Relaxed structures: AlN/Al0.125Ga0.875N on GaN(0001)

Each layer is strained to the substrate's lattice, and an alloy is one quasirandom cell.

A superlattice of the two layers (Al27Ga21N48), relaxed in r2SCAN:
96
Lattice="6.364 0 0 -3.182 5.5114 0 0 0 30.1278" pbc="T T T"
N 0 1.84 0.645
N 3.182 1.836 0.647
N -1.588 4.591 0.641
N 1.588 4.591 0.641
Al 1.591 0.918 1.192
Al 4.773 0.918 1.192
Al 0 3.675 1.197
Al 3.182 3.675 1.19
N 1.59 0.918 3.086
N 4.774 0.918 3.086
N 0 3.674 3.089
N 3.182 3.675 3.085
Al 0 1.836 3.646
Al 3.182 1.837 3.644
Al -1.592 4.593 3.646
Al 1.592 4.593 3.646
N 0 1.837 5.538
N 3.182 1.837 5.537
N -1.591 4.593 5.538
N 1.591 4.593 5.538
Al 1.591 0.918 6.097
Al 4.773 0.918 6.097
Al 0 3.674 6.097
Al 3.182 3.674 6.096
N 1.591 0.919 7.988
N 4.773 0.919 7.988
N 0 3.674 7.988
N 3.182 3.674 7.988
Al 0 1.837 8.547
Al 3.182 1.837 8.548
Al -1.591 4.593 8.546
Al 1.591 4.593 8.546
N 0 1.836 10.438
N 3.182 1.837 10.441
N -1.591 4.593 10.437
N 1.591 4.593 10.437
Al 1.59 0.917 10.998
Al 4.774 0.917 10.998
Al 0 3.674 10.994
Al 3.182 3.676 10.997
N 1.589 0.917 12.889
N 4.775 0.917 12.889
N 0 3.674 12.882
N 3.182 3.677 12.888
Al 0 1.84 13.446
Al 3.182 1.837 13.435
Al -1.588 4.591 13.445
Al 1.588 4.591 13.445
N 3.182 1.838 15.321
N 0 1.878 15.339
N -1.556 4.573 15.34
N 1.556 4.573 15.34
Ga 1.59 0.918 15.948
Ga 4.774 0.918 15.948
Al 0 3.675 15.944
Ga 3.182 3.676 15.95
N 0 3.675 17.848
N 1.591 0.919 17.906
N 4.773 0.919 17.906
N 3.182 3.675 17.91
Ga 0 1.845 18.511
Ga 3.182 1.836 18.525
Ga -1.583 4.59 18.515
Ga 1.583 4.59 18.515
N 0 1.84 20.47
N 3.182 1.835 20.489
N -1.586 4.593 20.48
N 1.586 4.593 20.48
Ga 1.586 0.92 21.104
Ga 4.778 0.92 21.104
Ga 0 3.671 21.106
Ga 3.182 3.677 21.093
N 1.552 0.938 23.074
N 4.812 0.938 23.074
N 0 3.633 23.069
N 3.182 3.678 23.053
Al 0 1.841 23.674
Ga 3.182 1.836 23.66
Ga -1.587 4.592 23.674
Ga 1.587 4.592 23.674
N 3.182 1.838 25.616
N 0 1.88 25.582
N -1.555 4.574 25.638
N 1.555 4.574 25.638
Ga 1.584 0.922 26.222
Ga 4.78 0.922 26.222
Al 0 3.668 26.222
Ga 3.182 3.677 26.231
N 0 3.67 28.128
N 1.588 0.92 28.185
N 4.776 0.92 28.185
N 3.182 3.674 28.19
Ga 0 1.844 28.803
Ga 3.182 1.836 28.807
Ga -1.584 4.589 28.796
Ga 1.584 4.589 28.796
